Relaxed structures: Fm-3m MgO(100) on Im-3 IrP3(100)

8 cells of MgO(100) on 1 of IrP3(100), with [010] along [001]; the film is strained by −4.2% and −4.2% in the plane and +2.7% along its normal. The learned potential PET-MAD placed the film on the substrate, for up to three pairs of terminations. DFT then relaxed up to 6 Å on each side of the interface, with the rest of the substrate held and the rest of the film rigid, and the same atoms of each slab alone.

The interface (24 Ir, 72 Mg, 72 O and 72 P atoms), relaxed in r2SCAN+rVV10:
240
Lattice="8.0195 0 0 0 8.0195 0 0 0 56" pbc="T T F"
P 8.014 2.872 6.635
P 8.017 5.144 6.63
P 2.932 0 7.297
P 5.08 0.001 7.297
P 4.004 2.99 7.546
P 4.005 5.03 7.549
Ir 1.95 2.015 8.068
Ir 6.06 2.014 8.07
Ir 1.949 6.005 8.068
Ir 6.061 6.006 8.071
P 8.017 1.093 8.905
P 1.126 4.01 8.939
P 6.882 4.009 8.939
P 8.016 6.927 8.901
P 2.884 1.181 10.011
P 5.126 1.181 10.012
P 2.885 6.838 10.012
P 5.126 6.838 10.014
P 0.001 1.115 11.229
P 1.169 4.01 11.163
P 6.849 4.011 11.162
P 0 6.907 11.229
Ir 2.005 2.005 12.033
Ir 6.015 2.005 12.033
Ir 2.005 6.015 12.033
Ir 6.015 6.015 12.033
P 2.841 0 12.923
P 5.178 0 12.923
P 4.01 2.895 12.869
P 4.01 5.125 12.869
P 1.115 2.841 14.038
P 6.904 2.841 14.038
P 1.115 5.178 14.038
P 6.904 5.178 14.038
P 2.841 0 15.153
P 5.178 0 15.153
P 4.01 2.895 15.206
P 4.01 5.125 15.206
Ir 2.005 2.005 16.043
Ir 6.015 2.005 16.043
Ir 2.005 6.015 16.043
Ir 6.015 6.015 16.043
P 0 1.115 16.879
P 1.169 4.01 16.932
P 6.851 4.01 16.932
P 0 6.904 16.879
P 2.895 1.169 18.047
P 5.125 1.169 18.047
P 2.895 6.851 18.047
P 5.125 6.851 18.047
P 0 1.115 19.216
P 1.169 4.01 19.163
P 6.851 4.01 19.163
P 0 6.904 19.216
Ir 2.005 2.005 20.052
Ir 6.015 2.005 20.052
Ir 2.005 6.015 20.052
Ir 6.015 6.015 20.052
P 2.841 0 20.942
P 5.178 0 20.942
P 4.01 2.895 20.889
P 4.01 5.125 20.889
P 1.115 2.841 22.057
P 6.904 2.841 22.057
P 1.115 5.178 22.057
P 6.904 5.178 22.057
P 2.841 0 23.172
P 5.178 0 23.172
P 4.01 2.895 23.226
P 4.01 5.125 23.226
Ir 2.005 2.005 24.062
Ir 6.015 2.005 24.062
Ir 2.005 6.015 24.062
Ir 6.015 6.015 24.062
P 0.005 1.115 24.873
P 1.17 4.01 24.921
P 6.856 4.01 24.93
P 0.005 6.905 24.873
P 2.909 1.171 26.091
P 5.158 1.175 26.105
P 2.909 6.848 26.091
P 5.158 6.845 26.105
P 0.017 1.097 27.192
P 1.155 4.009 27.15
P 6.91 4.01 27.167
P 0.016 6.923 27.193
Ir 1.964 2.013 28.066
Ir 6.091 2.006 28.052
Ir 1.964 6.006 28.066
Ir 6.089 6.015 28.053
P 4.032 2.997 28.615
P 4.032 5.021 28.617
P 2.949 0 28.861
P 5.114 0 28.932
P 0.109 2.923 29.472
P 0.113 5.098 29.472
O 3.087 7.925 32.146
Mg 5.103 7.926 32.141
O 1.09 1.911 32.187
Mg 3.099 1.915 32.182
O 5.097 1.913 32.166
Mg 7.098 1.907 32.191
Mg 1.093 3.914 32.232
O 3.089 3.916 32.186
Mg 5.093 3.916 32.181
O 7.096 3.916 32.217
O 1.089 5.919 32.18
Mg 3.1 5.916 32.179
O 5.097 5.92 32.166
Mg 7.095 5.926 32.193
Mg 1.088 7.926 32.197
O 7.111 7.926 32.159
O 3.1 1.908 34.346
Mg 5.105 1.909 34.333
Mg 3.104 3.916 34.342
Mg 7.105 3.915 34.35
O 3.099 5.923 34.344
Mg 5.105 5.922 34.333
O 1.097 7.924 34.344
Mg 3.104 7.925 34.338
O 5.105 7.925 34.339
Mg 7.107 7.926 34.337
Mg 1.096 1.909 34.354
O 7.111 1.908 34.352
O 1.096 3.916 34.358
O 5.103 3.916 34.354
Mg 1.095 5.921 34.356
O 7.111 5.923 34.35
O 1.101 1.91 36.507
Mg 3.107 1.91 36.504
O 5.11 1.91 36.507
Mg 7.113 1.91 36.504
Mg 1.101 3.915 36.507
O 3.104 3.916 36.508
Mg 5.109 3.916 36.502
O 7.115 3.916 36.508
O 1.101 5.921 36.507
Mg 3.107 5.921 36.504
O 5.109 5.921 36.506
Mg 7.113 5.921 36.505
Mg 1.1 7.925 36.507
O 3.105 7.925 36.505
Mg 5.11 7.925 36.501
O 7.115 7.925 36.506
Mg 1.1 1.911 38.664
O 3.105 1.911 38.664
Mg 5.11 1.911 38.664
O 7.115 1.911 38.664
O 1.1 3.916 38.664
Mg 3.105 3.916 38.664
O 5.11 3.916 38.664
Mg 7.115 3.916 38.664
Mg 1.1 5.92 38.664
O 3.105 5.92 38.664
Mg 5.11 5.92 38.664
O 7.115 5.92 38.664
O 1.1 7.925 38.664
Mg 3.105 7.925 38.664
O 5.11 7.925 38.664
Mg 7.115 7.925 38.664
O 1.1 1.911 40.813
Mg 3.105 1.911 40.813
O 5.11 1.911 40.813
Mg 7.115 1.911 40.813
Mg 1.1 3.916 40.813
O 3.105 3.916 40.813
Mg 5.11 3.916 40.813
O 7.115 3.916 40.813
O 1.1 5.92 40.813
Mg 3.105 5.92 40.813
O 5.11 5.92 40.813
Mg 7.115 5.92 40.813
Mg 1.1 7.925 40.813
O 3.105 7.925 40.813
Mg 5.11 7.925 40.813
O 7.115 7.925 40.813
Mg 1.1 1.911 42.961
O 3.105 1.911 42.961
Mg 5.11 1.911 42.961
O 7.115 1.911 42.961
O 1.1 3.916 42.961
Mg 3.105 3.916 42.961
O 5.11 3.916 42.961
Mg 7.115 3.916 42.961
Mg 1.1 5.92 42.961
O 3.105 5.92 42.961
Mg 5.11 5.92 42.961
O 7.115 5.92 42.961
O 1.1 7.925 42.961
Mg 3.105 7.925 42.961
O 5.11 7.925 42.961
Mg 7.115 7.925 42.961
O 1.099 1.909 45.091
Mg 3.104 1.909 45.113
O 5.109 1.909 45.091
Mg 7.114 1.909 45.113
Mg 1.1 3.914 45.113
O 3.104 3.914 45.091
Mg 5.109 3.914 45.113
O 7.114 3.914 45.091
O 1.099 5.919 45.091
Mg 3.104 5.919 45.113
O 5.109 5.919 45.091
Mg 7.114 5.919 45.113
Mg 1.1 7.924 45.113
O 3.104 7.924 45.091
Mg 5.109 7.924 45.113
O 7.114 7.924 45.091
O 3.103 1.908 47.236
O 7.113 1.908 47.236
O 1.099 3.913 47.236
O 5.108 3.913 47.236
O 3.103 5.918 47.236
O 7.113 5.918 47.236
O 1.099 7.923 47.236
O 5.108 7.923 47.236
Mg 1.099 1.908 47.256
Mg 5.109 1.908 47.256
Mg 3.104 3.913 47.256
Mg 7.114 3.913 47.256
Mg 1.099 5.918 47.256
Mg 5.109 5.918 47.256
Mg 3.104 7.923 47.256
Mg 7.114 7.923 47.256
O 1.099 1.907 49.406
Mg 3.104 1.907 49.398
O 5.109 1.907 49.406
Mg 7.113 1.907 49.398
Mg 1.099 3.912 49.398
O 3.104 3.912 49.406
Mg 5.109 3.912 49.398
O 7.114 3.912 49.406
O 1.099 5.917 49.406
Mg 3.104 5.917 49.398
O 5.109 5.917 49.406
Mg 7.113 5.917 49.398
Mg 1.099 7.922 49.398
O 3.104 7.922 49.406
Mg 5.109 7.922 49.398
O 7.114 7.922 49.406

The strained slab of Fm-3m MgO(100) alone (72 Mg and 72 O atoms), relaxed in r2SCAN+rVV10:
144
Lattice="8.0195 0 0 0 8.0195 0 0 0 30.24" pbc="T T F"
O 1.185 1.912 6.475
Mg 3.19 1.912 6.511
O 5.195 1.912 6.475
Mg 7.2 1.912 6.511
Mg 1.185 3.917 6.511
O 3.19 3.917 6.475
Mg 5.195 3.917 6.511
O 7.2 3.917 6.475
O 1.185 5.922 6.475
Mg 3.19 5.922 6.511
O 5.195 5.922 6.475
Mg 7.2 5.922 6.511
Mg 1.185 7.927 6.511
O 3.19 7.927 6.475
Mg 5.195 7.927 6.511
O 7.2 7.927 6.475
Mg 1.185 1.912 8.652
O 3.19 1.912 8.658
Mg 5.195 1.912 8.652
O 7.2 1.912 8.658
O 1.185 3.917 8.658
Mg 3.19 3.917 8.652
O 5.195 3.917 8.658
Mg 7.2 3.917 8.652
Mg 1.185 5.922 8.652
O 3.19 5.922 8.658
Mg 5.195 5.922 8.652
O 7.2 5.922 8.658
O 1.185 7.927 8.658
Mg 3.19 7.927 8.652
O 5.195 7.927 8.658
Mg 7.2 7.927 8.652
O 1.185 1.912 10.815
Mg 3.19 1.912 10.814
O 5.195 1.912 10.815
Mg 7.2 1.912 10.814
Mg 1.185 3.917 10.814
O 3.19 3.917 10.815
Mg 5.195 3.917 10.814
O 7.2 3.917 10.815
O 1.185 5.922 10.815
Mg 3.19 5.922 10.814
O 5.195 5.922 10.815
Mg 7.2 5.922 10.814
Mg 1.185 7.927 10.814
O 3.19 7.927 10.815
Mg 5.195 7.927 10.814
O 7.2 7.927 10.815
Mg 1.185 1.913 12.972
O 3.19 1.913 12.972
Mg 5.195 1.913 12.972
O 7.2 1.913 12.972
O 1.185 3.918 12.972
Mg 3.19 3.918 12.972
O 5.195 3.918 12.972
Mg 7.2 3.918 12.972
Mg 1.185 5.923 12.972
O 3.19 5.923 12.972
Mg 5.195 5.923 12.972
O 7.2 5.923 12.972
O 1.185 7.927 12.972
Mg 3.19 7.927 12.972
O 5.195 7.927 12.972
Mg 7.2 7.927 12.972
O 1.185 1.913 15.12
Mg 3.19 1.913 15.12
O 5.195 1.913 15.12
Mg 7.2 1.913 15.12
Mg 1.185 3.918 15.12
O 3.19 3.918 15.12
Mg 5.195 3.918 15.12
O 7.2 3.918 15.12
O 1.185 5.923 15.12
Mg 3.19 5.923 15.12
O 5.195 5.923 15.12
Mg 7.2 5.923 15.12
Mg 1.185 7.927 15.12
O 3.19 7.927 15.12
Mg 5.195 7.927 15.12
O 7.2 7.927 15.12
Mg 1.185 1.913 17.268
O 3.19 1.913 17.268
Mg 5.195 1.913 17.268
O 7.2 1.913 17.268
O 1.185 3.918 17.268
Mg 3.19 3.918 17.268
O 5.195 3.918 17.268
Mg 7.2 3.918 17.268
Mg 1.185 5.923 17.268
O 3.19 5.923 17.268
Mg 5.195 5.923 17.268
O 7.2 5.923 17.268
O 1.185 7.927 17.268
Mg 3.19 7.927 17.268
O 5.195 7.927 17.268
Mg 7.2 7.927 17.268
O 1.184 1.912 19.399
Mg 3.189 1.911 19.42
O 5.194 1.912 19.399
Mg 7.199 1.911 19.42
Mg 1.185 3.916 19.42
O 3.189 3.916 19.399
Mg 5.194 3.916 19.42
O 7.199 3.916 19.399
O 1.184 5.921 19.399
Mg 3.189 5.921 19.42
O 5.194 5.921 19.399
Mg 7.199 5.921 19.42
Mg 1.185 7.926 19.42
O 3.189 7.926 19.399
Mg 5.194 7.926 19.42
O 7.199 7.926 19.399
O 3.188 1.91 21.543
O 7.198 1.91 21.543
O 1.184 3.915 21.543
O 5.193 3.915 21.543
O 3.188 5.92 21.543
O 7.198 5.92 21.543
O 1.184 7.925 21.543
O 5.193 7.925 21.543
Mg 1.184 1.91 21.563
Mg 5.194 1.91 21.563
Mg 3.189 3.915 21.563
Mg 7.199 3.915 21.563
Mg 1.184 5.92 21.563
Mg 5.194 5.92 21.563
Mg 3.189 7.925 21.563
Mg 7.199 7.925 21.563
O 1.184 1.909 23.714
Mg 3.189 1.909 23.706
O 5.194 1.909 23.714
Mg 7.199 1.909 23.706
Mg 1.184 3.914 23.706
O 3.189 3.914 23.714
Mg 5.194 3.914 23.706
O 7.199 3.914 23.714
O 1.184 5.919 23.714
Mg 3.189 5.919 23.706
O 5.194 5.919 23.714
Mg 7.199 5.919 23.706
Mg 1.184 7.924 23.706
O 3.189 7.924 23.714
Mg 5.194 7.924 23.706
O 7.199 7.924 23.714
